Relaxed crystal structures

K2MgFeF6 (P4/mmm), relaxed in r2SCAN:
{"group": "P4/mmm", "cell": {"a": 5.76, "c": 3.987}, "sites": [["K", "2e", 0, 0.5, 0.5], ["Mg", "1a", 0, 0, 0], ["Fe", "1c", 0.5, 0.5, 0], ["F", "1b", 0, 0, 0.5], ["F", "1d", 0.5, 0.5, 0.5], ["F", "4j", 0.2437, 0.2437, 0]]}

K2AgMgF6 (P4/mmm), relaxed in r2SCAN:
{"group": "P4/mmm", "cell": {"a": 4.104, "c": 8.659}, "sites": [["K", "2h", 0.5, 0.5, 0.2282], ["Mg", "1a", 0, 0, 0], ["Ag", "1b", 0, 0, 0.5], ["F", "2f", 0, 0.5, 0], ["F", "2e", 0, 0.5, 0.5], ["F", "2g", 0, 0, 0.2246]]}

K2MgPdF6 (P4/mmm), relaxed in r2SCAN:
{"group": "P4/mmm", "cell": {"a": 4.158, "c": 8.227}, "sites": [["K", "2h", 0.5, 0.5, 0.2446], ["Mg", "1a", 0, 0, 0], ["Pd", "1b", 0, 0, 0.5], ["F", "2f", 0, 0.5, 0], ["F", "2e", 0, 0.5, 0.5], ["F", "2g", 0, 0, 0.2356]]}

K2MgPdF6 (P4/mmm), relaxed in r2SCAN:
{"group": "P4/mmm", "cell": {"a": 4.158, "c": 16.425}, "sites": [["K", "1c", 0.5, 0.5, 0], ["K", "1d", 0.5, 0.5, 0.5], ["K", "2h", 0.5, 0.5, 0.2415], ["Mg", "2g", 0, 0, 0.1182], ["Pd", "2g", 0, 0, 0.3691], ["F", "1a", 0, 0, 0], ["F", "1b", 0, 0, 0.5], ["F", "2g", 0, 0, 0.2363], ["F", "4i", 0, 0.5, 0.1189], ["F", "4i", 0, 0.5, 0.3705]]}

K2ZnPdF6 (P4/mmm), relaxed in r2SCAN:
{"group": "P4/mmm", "cell": {"a": 4.182, "c": 16.52}, "sites": [["K", "1c", 0.5, 0.5, 0], ["K", "1d", 0.5, 0.5, 0.5], ["K", "2h", 0.5, 0.5, 0.2411], ["Zn", "2g", 0, 0, 0.1195], ["Pd", "2g", 0, 0, 0.3703], ["F", "1a", 0, 0, 0], ["F", "1b", 0, 0, 0.5], ["F", "2g", 0, 0, 0.2384], ["F", "4i", 0, 0.5, 0.1199], ["F", "4i", 0, 0.5, 0.3712]]}

K2CdPdF6 (P4/mmm), relaxed in r2SCAN:
{"group": "P4/mmm", "cell": {"a": 4.325, "c": 17.333}, "sites": [["K", "1c", 0.5, 0.5, 0], ["K", "1d", 0.5, 0.5, 0.5], ["K", "2h", 0.5, 0.5, 0.2582], ["Cd", "2g", 0, 0, 0.1273], ["Pd", "2g", 0, 0, 0.3778], ["F", "1a", 0, 0, 0], ["F", "1b", 0, 0, 0.5], ["F", "2g", 0, 0, 0.255], ["F", "4i", 0, 0.5, 0.1275], ["F", "4i", 0, 0.5, 0.378]]}

K2MgPdF6 (Pmma), relaxed in r2SCAN:
{"group": "Pmma", "cell": {"a": 5.786, "b": 4.165, "c": 11.707}, "sites": [["K", "2f", 0.25, 0.5, 0.8674], ["K", "2f", 0.25, 0.5, 0.377], ["Pd", "2e", 0.25, 0, 0.1331], ["Mg", "2e", 0.25, 0, 0.615], ["F", "2a", 0, 0, 0], ["F", "2c", 0, 0, 0.5], ["F", "4i", 0.9852, 0, 0.2637], ["F", "2f", 0.25, 0.5, 0.132], ["F", "2f", 0.25, 0.5, 0.6154]]}
